Relaxed crystal structures

CsAu3Sn (Pm-3m), relaxed in r2SCAN+rVV10:
{"group": "Pm-3m", "cell": {"a": 5.298}, "sites": [["Au", "3c", 0, 0.5, 0.5], ["Cs", "1a", 0, 0, 0], ["Sn", "1b", 0.5, 0.5, 0.5]]}

Zn3SnO (Pm-3m), relaxed in r2SCAN+rVV10:
{"group": "Pm-3m", "cell": {"a": 4.257}, "sites": [["Zn", "3c", 0, 0.5, 0.5], ["Sn", "1a", 0, 0, 0], ["O", "1b", 0.5, 0.5, 0.5]]}

Mg3SbO (Pm-3m), relaxed in r2SCAN+rVV10:
{"group": "Pm-3m", "cell": {"a": 4.382}, "sites": [["Mg", "3c", 0, 0.5, 0.5], ["Sb", "1a", 0, 0, 0], ["O", "1b", 0.5, 0.5, 0.5]]}
